Relaxed surfaces of LaNiRuP2 (I-4m2)

Miller indices refer to the conventional cell with roughly a = 4.0 Å, c = 10.4 Å. A slab's termination, or an adsorbate's site, needn't be the most stable one. Unless it was free, the lattice is the bulk crystal's, which may come from another functional.

A (001) slab (4 La, 4 Ni, 8 P and 4 Ru atoms, net moment 1.1 μB), relaxed in r2SCAN with the first 6 atoms held:
20
Lattice="3.8208 0 0 0 7.6415 0 0 0 27.366" pbc="T T F"
P 0 0 12.013
P 0 3.821 12.013
La 1.91 1.91 13.683
La 1.91 5.731 13.683
P 0 0 15.353
P 0 3.821 15.353
La 0 0 8.276
P 1.91 1.897 9.447
P 1.91 5.744 9.447
Ru 0 1.922 10.732
Ni 1.91 3.821 10.724
Ru 0 5.72 10.732
Ni 1.91 0 10.807
Ru 1.91 0 16.604
Ni 0 1.907 16.625
Ru 1.91 3.821 16.629
Ni 0 5.734 16.625
P 1.91 1.934 17.925
P 1.91 5.708 17.925
La 0 0 19.11

A (001) slab (2 La, 2 Ni, 4 P and 2 Ru atoms, net moment 0.9 μB), relaxed in r2SCAN with the first 5 atoms held:
10
Lattice="3.8208 0 0 0 3.8208 0 0 0 25.6963" pbc="T T F"
P 1.91 1.91 10.344
La 0 0 12.013
P 1.91 1.91 13.683
Ru 1.91 0 14.945
Ni 0 1.91 14.945
P 0 0 7.851
Ni 1.91 0 9.101
Ru 0 1.91 9.062
P 0 0 16.25
La 1.91 1.91 17.522
